Relaxed structures: Pnnm FeAs2(101) on I4/mmm Ba2SnO4(001)

1 cell of FeAs2(101) on 2 of Ba2SnO4(001), with [10-1] along [1-10]; the film is strained by −1.5% and −1.9% in the plane and +0.6% along its normal. The learned potential PET-MAD placed the film on the substrate, for up to three pairs of terminations. DFT then relaxed up to 6 Å on each side of the interface, with the rest of the substrate held and the rest of the film rigid, and the same atoms of each slab alone.

The interface (36 As, 12 Ba, 18 Fe, 24 O and 6 Sn atoms), relaxed in r2SCAN+rVV10:
96
Lattice="4.1438 4.1438 0 -4.1438 4.1438 0 0 0 56" pbc="T T F"
O -0.004 0.003 7.595
O -0.004 4.147 7.595
Ba -2.071 2.072 7.693
Ba 2.072 2.072 7.693
O -0.002 2.074 9.638
O -2.075 4.144 9.637
Sn -0.004 4.145 9.635
O 2.069 4.144 9.637
Sn 4.14 4.145 9.635
O -0.002 6.217 9.638
Ba 2.067 2.071 11.58
Ba 2.067 6.215 11.58
O -0.001 0.005 11.704
O -0.001 4.149 11.704
O -2.072 2.072 14.2
O 2.072 2.072 14.2
Ba 0 0 14.325
Ba 0 4.144 14.325
Sn -2.072 2.072 16.271
O 0 2.072 16.271
Sn 2.072 2.072 16.271
O -2.072 4.144 16.271
O 2.072 4.144 16.271
O 0 6.216 16.271
Ba 0 0 18.217
Ba 0 4.144 18.217
O -2.072 2.072 18.342
O 2.072 2.072 18.342
O 4.126 4.156 20.811
O -0.015 4.191 20.868
Ba -2.09 2.097 20.979
Ba 2.069 2.092 20.97
Sn -0.019 0.037 22.876
O -0.013 2.074 22.884
O -2.117 4.176 22.905
Sn -0.007 4.16 22.915
O 2.083 4.165 22.915
O 0.001 6.274 22.933
Ba -2.023 6.197 24.842
Ba -2.105 2.12 24.916
O -0.053 4.153 24.893
O -0.047 0.086 25.129
As -0.123 0.424 27.173
As 0.999 3.467 27.566
Fe -2.292 5.522 27.915
Fe 1.987 5.415 27.968
As -0.151 6.35 28.138
As -1.356 3.408 28.175
As 0.865 1.426 29.93
As 2.044 4.411 29.978
Fe -1.182 2.376 30.374
Fe -1.161 6.501 30.38
As -3.26 3.273 30.824
As -0.261 4.425 30.834
As -1.163 1.242 32.447
As 1.835 2.385 32.446
Fe -0.233 3.315 32.903
Fe -0.23 7.459 32.903
As -2.297 4.256 33.361
As 0.701 5.389 33.358
As -0.21 2.195 34.974
As 2.788 3.338 34.973
Fe -3.421 4.268 35.43
Fe 0.72 4.268 35.43
As -1.344 5.209 35.888
As 1.654 6.341 35.885
As 0.742 3.148 37.501
As 3.741 4.29 37.5
Fe -2.469 5.22 37.957
Fe 1.673 5.221 37.958
As -1.538 3.15 38.412
As -0.392 6.162 38.415
As 0.549 1.099 40.027
As 1.695 4.1 40.028
Fe -1.519 2.029 40.485
Fe -1.516 6.173 40.484
As -0.585 4.103 40.939
As 0.561 7.114 40.942
As 1.502 2.052 42.554
As 2.648 5.053 42.556
Fe -0.566 2.982 43.012
Fe -0.563 7.126 43.012
As -2.63 3.923 43.469
As 0.368 5.055 43.467
As -0.51 1.878 45.099
As 2.476 3.037 45.101
Fe -3.759 3.945 45.509
Fe 0.399 3.93 45.51
As -1.667 4.878 45.962
As 1.33 6.021 45.959
As 0.513 2.889 47.82
As 3.488 4.06 47.828
Fe -2.696 4.917 47.975
Fe 1.372 4.991 47.974
As -1.874 2.874 48.423
As -0.672 5.816 48.429

The strained slab of Pnnm FeAs2(101) alone (36 As and 18 Fe atoms), relaxed in r2SCAN+rVV10:
54
Lattice="4.1438 4.1438 0 -4.1438 4.1438 0 0 0 34.56" pbc="T T F"
As -0.142 0.616 6.786
As 1.045 3.575 6.788
Fe 1.963 5.579 7.29
Fe -2.279 5.678 7.288
As -1.331 3.552 7.516
As -0.164 6.529 7.517
As 0.823 1.55 9.289
As 1.98 4.538 9.291
Fe -1.234 2.501 9.72
Fe -1.215 6.624 9.722
As -3.308 3.402 10.168
As -0.313 4.551 10.166
As -1.208 1.366 11.79
As 1.791 2.508 11.789
Fe -0.277 3.438 12.246
Fe -0.275 7.582 12.246
As -2.342 4.38 12.704
As 0.656 5.512 12.701
As -0.255 2.318 14.317
As 2.743 3.461 14.316
Fe -3.466 4.391 14.773
Fe 0.675 4.391 14.774
As -1.389 5.332 15.231
As 1.609 6.465 15.228
As 0.698 3.271 16.845
As 3.696 4.413 16.843
Fe -2.513 5.344 17.3
Fe 1.628 5.344 17.301
As -1.582 3.273 17.756
As -0.436 6.285 17.758
As 0.505 1.222 19.37
As 1.65 4.223 19.372
Fe -1.563 2.152 19.828
Fe -1.561 6.296 19.828
As -0.63 4.226 20.283
As 0.516 7.237 20.285
As 1.457 2.175 21.897
As 2.603 5.176 21.899
Fe -0.611 3.105 22.355
Fe -0.608 7.249 22.355
As -2.675 4.046 22.812
As 0.323 5.179 22.81
As -0.555 2.001 24.443
As 2.431 3.16 24.444
Fe -3.803 4.068 24.852
Fe 0.354 4.053 24.853
As -1.712 5.001 25.305
As 1.285 6.145 25.303
As 0.468 3.013 27.163
As 3.443 4.183 27.171
Fe -2.741 5.04 27.319
Fe 1.327 5.114 27.317
As -1.919 2.997 27.767
As -0.717 5.939 27.772
